Relaxed structures: Fm-3m Ag(111) on P-3m1 Pd3P2S8(0001)

16 cells of Ag(111) on 3 of Pd3P2S8(0001), with [1-10] along [1-100]; the film is strained by +2.9% and +2.9% in the plane and −2.1% along its normal. The learned potential PET-MAD placed the film on the substrate, for up to three pairs of terminations. DFT then relaxed up to 6 Å on each side of the interface, with the rest of the substrate held and the rest of the film rigid, and the same atoms of each slab alone.

The strained slab of Fm-3m Ag(111) alone (Ag80), relaxed in r2SCAN+rVV10:
80
Lattice="0 11.8874 0 -10.2948 -5.9437 0 0 0 22.4" pbc="T T F"
Ag -10.037 -4.384 6.611
Ag -7.463 -2.899 6.612
Ag -10.036 -1.411 6.611
Ag -4.889 -1.412 6.611
Ag -7.462 0.074 6.612
Ag -2.316 0.073 6.611
Ag -10.037 1.56 6.611
Ag -4.888 1.56 6.611
Ag -7.463 3.045 6.611
Ag -2.315 3.045 6.61
Ag -10.036 4.533 6.611
Ag -4.889 4.531 6.611
Ag -7.463 6.018 6.611
Ag -2.316 6.017 6.611
Ag -4.889 7.504 6.612
Ag -2.315 8.989 6.611
Ag -9.178 -2.899 8.905
Ag -6.605 -1.414 8.905
Ag -9.176 0.075 8.905
Ag -4.03 0.072 8.906
Ag -6.602 1.558 8.905
Ag -1.456 1.559 8.906
Ag -9.177 3.046 8.906
Ag -4.03 3.045 8.905
Ag -6.604 4.53 8.906
Ag -1.456 4.53 8.905
Ag -9.177 6.016 8.906
Ag -4.029 6.017 8.906
Ag -6.603 7.503 8.906
Ag -1.455 7.501 8.905
Ag -4.029 8.989 8.906
Ag -1.457 10.474 8.905
Ag -8.32 -4.387 11.196
Ag -5.746 -2.901 11.196
Ag -8.32 -1.415 11.196
Ag -3.172 -1.415 11.196
Ag -5.746 0.071 11.196
Ag -0.599 0.071 11.196
Ag -8.32 1.557 11.196
Ag -3.172 1.557 11.196
Ag -5.746 3.043 11.196
Ag -0.599 3.043 11.196
Ag -8.32 4.529 11.196
Ag -3.172 4.529 11.196
Ag -5.746 6.015 11.196
Ag -0.599 6.015 11.196
Ag -3.172 7.5 11.196
Ag -0.599 8.986 11.196
Ag -10.035 -4.39 13.492
Ag -7.461 -2.904 13.492
Ag -10.035 -1.419 13.492
Ag -4.888 -1.419 13.492
Ag -7.461 0.067 13.492
Ag -2.314 0.067 13.492
Ag -10.035 1.553 13.492
Ag -4.888 1.553 13.492
Ag -7.461 3.039 13.492
Ag -2.314 3.039 13.492
Ag -10.035 4.525 13.492
Ag -4.888 4.525 13.492
Ag -7.461 6.011 13.492
Ag -2.314 6.011 13.492
Ag -4.888 7.497 13.492
Ag -2.314 8.983 13.492
Ag -9.178 -2.902 15.79
Ag -6.604 -1.416 15.79
Ag -9.178 0.07 15.79
Ag -4.031 0.07 15.79
Ag -6.604 1.556 15.79
Ag -1.457 1.556 15.79
Ag -9.178 3.042 15.79
Ag -4.031 3.042 15.79
Ag -6.604 4.528 15.79
Ag -1.457 4.528 15.79
Ag -9.178 6.014 15.79
Ag -4.031 6.014 15.79
Ag -6.604 7.5 15.79
Ag -1.457 7.5 15.79
Ag -4.031 8.986 15.79
Ag -1.457 10.472 15.79
